Relaxed structures: Au(001) on N-ended Ta2N(11−21) (ε-Fe2N structure)

The metal film is strained to fit the substrate, and the learned potential PET-MAD placed it. DFT then relaxed the substrate's upper half and the film's two nearest planes, with the rest of the film rigid.

The substrate's slab alone (24 N and 48 Ta atoms), relaxed in r2SCAN+rVV10:
72
Lattice="-5.7922 7.0747 0 -8.6411 -7.0747 0 0 0 27.0958" pbc="T T F"
N -6.779 -5.5 5.519
N -8.677 -3.132 5.5
N -5.354 1.575 5.519
N -7.253 3.943 5.5
Ta -8.921 -5.29 5.663
Ta -10.752 -2.985 5.675
Ta -12.839 -0.51 5.657
Ta -5.622 -0.51 5.657
Ta -7.496 1.785 5.663
Ta -9.327 4.09 5.675
Ta -6.596 -3.421 5.948
Ta -8.438 -1.02 5.875
Ta -10.44 1.327 5.938
Ta -3.223 1.327 5.938
Ta -5.172 3.654 5.948
Ta -7.014 6.055 5.875
N -12.303 -2.165 6.831
N -5.086 -2.165 6.831
Ta -6.912 -5.645 7.822
Ta -10.763 -0.922 7.803
Ta -3.546 -0.922 7.803
Ta -5.487 1.429 7.822
Ta -8.816 -3.296 7.851
Ta -7.391 3.779 7.851
N -8.65 -1.154 7.96
N -1.433 -1.154 7.96
Ta -4.582 -3.743 8.212
Ta -6.543 -1.389 8.199
Ta -8.465 0.986 8.215
Ta -1.248 0.986 8.215
Ta -3.157 3.332 8.212
Ta -5.119 5.686 8.199
N -8.388 -4.898 9.187
N -12.249 -0.181 9.187
N -5.033 -0.181 9.187
N -6.963 2.177 9.187
Ta -8.796 -1.3 10.134
Ta -10.774 1.079 10.131
Ta -3.557 1.079 10.131
Ta -7.371 5.775 10.134
Ta -6.922 -3.677 10.175
Ta -5.498 3.397 10.175
N -4.801 -3.883 10.395
N -3.377 3.191 10.395
Ta -11.806 -1.785 10.522
Ta -4.59 -1.785 10.522
Ta -13.756 0.546 10.533
Ta -6.539 0.546 10.533
Ta -9.88 -4.183 10.589
Ta -8.455 2.891 10.589
N -10.259 -0.491 11.439
N -3.042 -0.491 11.439
Ta -8.798 0.682 12.457
Ta -1.582 0.682 12.457
Ta -10.757 2.986 12.517
Ta -3.54 2.986 12.517
Ta -6.88 -1.68 12.587
Ta -5.456 5.395 12.587
Ta -7.863 -4.51 12.67
Ta -9.841 -2.197 12.656
Ta -6.438 2.565 12.67
Ta -8.416 4.878 12.656
N -8.11 -6.639 12.829
Ta -11.785 0.199 12.766
Ta -4.568 0.199 12.766
N -6.685 0.436 12.829
N -12 -1.968 12.854
N -4.783 -1.968 12.854
N -8.212 -2.793 13.6
N -10.312 1.35 13.597
N -3.096 1.35 13.597
N -6.787 4.282 13.6

The strained film alone (48 Au atoms), relaxed in r2SCAN+rVV10:
48
Lattice="-5.7922 7.0747 0 -8.6411 -7.0747 0 0 0 27.0958" pbc="T T F"
Au -8.912 -4.846 15.954
Au -6.752 -3.077 15.954
Au -10.843 -2.487 15.954
Au -4.592 -1.308 15.954
Au -8.683 -0.719 15.954
Au -12.774 -0.129 15.954
Au -2.431 0.46 15.954
Au -6.522 1.05 15.954
Au -10.613 1.639 15.954
Au -4.362 2.818 15.954
Au -8.453 3.408 15.954
Au -6.293 5.177 15.954
Au -6.866 -5.139 17.95
Au -4.705 -3.37 17.95
Au -8.796 -2.78 17.95
Au -2.545 -1.601 17.95
Au -6.636 -1.012 17.95
Au -10.727 -0.422 17.95
Au -0.385 0.167 17.95
Au -4.476 0.757 17.95
Au -8.567 1.347 17.95
Au -2.316 2.526 17.95
Au -6.407 3.115 17.95
Au -4.246 4.884 17.95
Au -8.906 -4.838 19.96
Au -6.746 -3.07 19.96
Au -10.837 -2.48 19.96
Au -4.586 -1.301 19.96
Au -8.677 -0.711 19.96
Au -12.768 -0.122 19.96
Au -2.426 0.468 19.96
Au -6.517 1.057 19.96
Au -10.608 1.647 19.96
Au -4.356 2.826 19.96
Au -8.447 3.415 19.96
Au -6.287 5.184 19.96
Au -6.861 -5.133 22.01
Au -4.701 -3.364 22.01
Au -8.792 -2.775 22.01
Au -2.54 -1.596 22.01
Au -6.631 -1.006 22.01
Au -10.723 -0.417 22.01
Au -0.38 0.173 22.01
Au -4.471 0.762 22.01
Au -8.562 1.352 22.01
Au -2.311 2.531 22.01
Au -6.402 3.121 22.01
Au -4.242 4.889 22.01
